Relaxed structures: Fm-3m Rb2O(111) on Fd-3m Ge(111)

3 cells of Rb2O(111) on 4 of Ge(111), with [11-2] along [10-1]; the film is strained by −2.6% and −2.6% in the plane and +4.2% along its normal. The learned potential PET-MAD placed the film on the substrate, for up to three pairs of terminations. DFT then relaxed up to 6 Å on each side of the interface, with the rest of the substrate held and the rest of the film rigid, and the same atoms of each slab alone.

The interface (56 Ge, 4 H, 15 O and 30 Rb atoms), relaxed in r2SCAN+rVV10:
105
Lattice="8.0016 0 0 -4.0008 6.9296 0 0 0 57.6" pbc="T T F"
H 2.011 1.156 6.893
H 6.012 1.156 6.893
H 0.01 4.621 6.893
H 4.011 4.621 6.893
Ge 2.009 1.157 8.435
Ge 6.01 1.157 8.435
Ge 0.009 4.622 8.435
Ge 4.01 4.622 8.435
Ge 0.008 2.312 9.214
Ge 4.009 2.312 9.214
Ge -1.992 5.776 9.214
Ge 2.008 5.776 9.214
Ge 0.007 2.311 11.659
Ge 4.008 2.311 11.659
Ge -1.993 5.775 11.659
Ge 2.008 5.775 11.659
Ge 0.007 0.001 12.481
Ge 4.008 0.001 12.481
Ge -1.993 3.465 12.481
Ge 2.007 3.465 12.481
Ge 0 0 14.93
Ge 4.001 0 14.93
Ge -2 3.465 14.93
Ge 2 3.465 14.93
Ge 2 1.155 15.747
Ge 6.001 1.155 15.747
Ge 0 4.62 15.747
Ge 4.001 4.62 15.747
Ge 2 1.155 18.197
Ge 6.001 1.155 18.197
Ge 0 4.62 18.197
Ge 4.001 4.62 18.197
Ge 0 2.31 19.014
Ge 4.001 2.31 19.014
Ge -2 5.775 19.014
Ge 2 5.775 19.014
Ge 0 2.31 21.464
Ge 4.001 2.31 21.464
Ge -2 5.775 21.464
Ge 2 5.775 21.464
Ge 0 0 22.28
Ge 4.001 0 22.28
Ge -2 3.465 22.28
Ge 2 3.465 22.28
Ge -1.992 3.457 24.741
Ge 2.009 3.458 24.739
Ge -3.984 6.91 24.736
Ge 0.007 6.922 24.744
Ge 6.019 1.143 25.541
Ge 1.996 1.155 25.55
Ge 0.007 4.612 25.568
Ge 3.998 4.61 25.558
Ge 2.154 1.058 28.024
Ge 5.934 1.164 28.05
Ge 4.12 4.519 28.014
Ge -0.073 4.711 28.091
Ge 0.065 2.296 28.275
Ge 2.085 5.729 28.655
Ge 4 2.303 29.098
Ge -2.077 5.781 29.115
Rb 0.079 1.895 31.816
Rb 0.034 6.707 31.82
Rb 4.094 4.384 31.902
O 2.739 6.651 33.246
O 2.671 1.975 33.316
O -1.285 4.286 33.325
Rb 1.366 4.314 34.011
Rb 5.371 2.003 34.063
Rb -2.596 6.602 34.127
Rb 2.706 2.012 36.142
Rb -1.273 4.285 36.15
Rb 2.7 6.609 36.123
O 5.38 1.994 37.199
O 1.38 4.304 37.199
O -2.621 6.614 37.199
Rb 0.042 1.991 38.21
Rb 4.043 4.301 38.21
Rb 0.042 6.611 38.21
Rb 5.378 1.992 40.221
Rb 1.377 4.301 40.221
Rb -2.624 6.611 40.221
O 0.046 1.994 41.233
O 4.047 4.304 41.233
O 0.046 6.614 41.233
Rb 2.71 1.991 42.244
Rb -1.291 4.301 42.244
Rb 2.709 6.611 42.244
Rb 0.043 1.992 44.255
Rb 4.044 4.301 44.255
Rb 0.043 6.611 44.255
O 2.713 1.994 45.267
O -1.288 4.304 45.267
O 2.713 6.614 45.267
Rb 5.378 1.99 46.303
Rb 1.377 4.3 46.303
Rb -2.624 6.61 46.303
Rb 2.715 1.991 48.336
Rb -1.286 4.301 48.336
Rb 2.715 6.611 48.336
O 5.377 1.992 49.325
O 1.376 4.302 49.325
O -2.625 6.612 49.325
Rb 0.046 1.988 50.538
Rb 4.046 4.298 50.538
Rb 0.045 6.608 50.538

The strained slab of Fm-3m Rb2O(111) alone (15 O and 30 Rb atoms), relaxed in r2SCAN+rVV10:
45
Lattice="8.0016 0 0 -4.0008 6.9296 0 0 0 32" pbc="T T F"
Rb 0.026 1.948 6.791
Rb 4.027 4.258 6.791
Rb 0.026 6.568 6.791
O 2.694 1.949 7.928
O -1.307 4.259 7.928
O 2.694 6.569 7.928
Rb 5.361 1.949 8.931
Rb 1.36 4.259 8.931
Rb -2.641 6.569 8.931
Rb 2.695 1.95 10.947
Rb -1.306 4.26 10.947
Rb 2.695 6.57 10.947
O 5.365 1.952 11.965
O 1.364 4.262 11.965
O -2.637 6.572 11.965
Rb 0.027 1.949 12.976
Rb 4.028 4.258 12.976
Rb 0.027 6.568 12.976
Rb 5.362 1.949 14.987
Rb 1.362 4.259 14.987
Rb -2.639 6.569 14.987
O 0.03 1.952 15.999
O 4.031 4.262 15.999
O 0.031 6.572 15.999
Rb 2.694 1.949 17.01
Rb -1.307 4.258 17.01
Rb 2.694 6.568 17.01
Rb 0.028 1.949 19.021
Rb 4.029 4.259 19.021
Rb 0.028 6.569 19.021
O 2.698 1.952 20.033
O -1.303 4.262 20.033
O 2.698 6.572 20.033
Rb 5.362 1.948 21.069
Rb 1.362 4.258 21.069
Rb -2.639 6.568 21.069
Rb 2.699 1.949 23.102
Rb -1.302 4.259 23.102
Rb 2.699 6.569 23.102
O 5.362 1.95 24.091
O 1.361 4.26 24.091
O -2.64 6.569 24.091
Rb 0.03 1.946 25.304
Rb 4.031 4.256 25.304
Rb 0.03 6.566 25.304
